Relaxed crystal structures

BaHfS3 (P63/mmc), relaxed in r2SCAN:
{"group": "P6_3/mmc", "cell": {"a": 6.903, "c": 6.182}, "sites": [["Ba", "2d", "1/3", "2/3", 0.75], ["Hf", "2a", 0, 0, 0], ["S", "6h", 0.1681, 0.3362, 0.25]]}

CsTaS3 (P63/mmc), relaxed in r2SCAN:
{"group": "P6_3/mmc", "cell": {"a": 7.405, "c": 5.955}, "sites": [["Cs", "2d", "1/3", "2/3", 0.75], ["Ta", "2a", 0, 0, 0], ["S", "6h", 0.1523, 0.3046, 0.25]]}

RaHfS3 (P63/mmc), relaxed in r2SCAN:
{"group": "P6_3/mmc", "cell": {"a": 7.009, "c": 6.204}, "sites": [["Ra", "2d", "1/3", "2/3", 0.75], ["Hf", "2a", 0, 0, 0], ["S", "6h", 0.1657, 0.3314, 0.25]]}

SrHfS3 (Pnma), relaxed in r2SCAN:
{"group": "Pnma", "cell": {"a": 8.606, "b": 3.805, "c": 13.924}, "sites": [["Sr", "4c", 0.4378, 0.25, 0.8205], ["Hf", "4c", 0.1713, 0.25, 0.056], ["S", "4c", 0.29, 0.25, 0.2145], ["S", "4c", 0.1647, 0.25, 0.4866], ["S", "4c", 0.0145, 0.25, 0.8952]]}

BaHfS3 (Pnma), relaxed in r2SCAN:
{"group": "Pnma", "cell": {"a": 8.791, "b": 3.863, "c": 14.417}, "sites": [["Ba", "4c", 0.4366, 0.25, 0.8249], ["Hf", "4c", 0.1637, 0.25, 0.0582], ["S", "4c", 0.2814, 0.25, 0.2104], ["S", "4c", 0.1731, 0.25, 0.495], ["S", "4c", 0.0206, 0.25, 0.8978]]}

Y2S3 (Pnma), relaxed in r2SCAN:
{"group": "Pnma", "cell": {"a": 7.329, "b": 3.885, "c": 15.199}, "sites": [["Y", "4c", 0.7669, 0.25, 0.5423], ["Y", "4c", 0.1394, 0.25, 0.2049], ["S", "4c", 0.011, 0.25, 0.3928], ["S", "4c", 0.1523, 0.25, 0.7817], ["S", "4c", 0.3771, 0.25, 0.5679]]}

LuYS3 (Pnma), relaxed in r2SCAN:
{"group": "Pnma", "cell": {"a": 7.249, "b": 3.843, "c": 15.066}, "sites": [["Lu", "4c", 0.7688, 0.25, 0.5424], ["Y", "4c", 0.1414, 0.25, 0.2024], ["S", "4c", 0.0122, 0.25, 0.3951], ["S", "4c", 0.152, 0.25, 0.7836], ["S", "4c", 0.3767, 0.25, 0.5648]]}

LuYS3 (Cmcm), relaxed in r2SCAN:
{"group": "Cmcm", "cell": {"a": 3.771, "b": 12.405, "c": 9.405}, "sites": [["Lu", "4a", 0, 0, 0], ["Y", "4c", 0, 0.251, 0.25], ["S", "4c", 0, 0.9065, 0.25], ["S", "8f", 0, 0.6434, 0.0684]]}

CaHfS3 (Cmcm), relaxed in PBEsol:
{"group": "Cmcm", "cell": {"a": 3.659, "b": 12.053, "c": 9.339}, "sites": [["Hf", "4a", 0, 0, 0], ["Ca", "4c", 0, 0.256, 0.25], ["S", "4c", 0, 0.9256, 0.25], ["S", "8f", 0, 0.6376, 0.0606]]}

MgThS3 (Cmcm), relaxed in PBEsol:
{"group": "Cmcm", "cell": {"a": 3.866, "b": 12.099, "c": 8.878}, "sites": [["Mg", "4a", 0, 0, 0], ["Th", "4c", 0, 0.2509, 0.25], ["S", "4c", 0, 0.9162, 0.25], ["S", "8f", 0, 0.6448, 0.0598]]}

YScS3 (Cmcm), relaxed in PBEsol:
{"group": "Cmcm", "cell": {"a": 3.678, "b": 11.928, "c": 9.087}, "sites": [["Sc", "4a", 0, 0, 0], ["Y", "4c", 0, 0.2528, 0.25], ["S", "4c", 0, 0.9153, 0.25], ["S", "8f", 0, 0.6427, 0.0629]]}

AcScS3 (Pnma), relaxed in r2SCAN:
{"group": "Pnma", "cell": {"a": 8.248, "b": 4.027, "c": 13.776}, "sites": [["Ac", "4c", 0.4188, 0.25, 0.8291], ["Sc", "4c", 0.1555, 0.25, 0.0559], ["S", "4c", 0.3018, 0.25, 0.2154], ["S", "4c", 0.1638, 0.25, 0.4903], ["S", "4c", 0.0223, 0.25, 0.8893]]}

LuAcS3 (Pnma), relaxed in PBEsol:
{"group": "Pnma", "cell": {"a": 8.134, "b": 4.071, "c": 13.861}, "sites": [["Ac", "4c", 0.4136, 0.25, 0.8275], ["Lu", "4c", 0.1605, 0.25, 0.0576], ["S", "4c", 0.3123, 0.25, 0.22], ["S", "4c", 0.1578, 0.25, 0.487], ["S", "4c", 0.0251, 0.25, 0.8852]]}

LuAcS3 (Pnma), relaxed in PBEsol:
{"group": "Pnma", "cell": {"a": 7.379, "b": 9.874, "c": 6.74}, "sites": [["Ac", "4c", 0.0898, 0.25, 0.4694], ["Lu", "4a", 0, 0, 0], ["S", "4c", 0.4675, 0.25, 0.616], ["S", "8d", 0.1905, 0.5578, 0.6821]]}
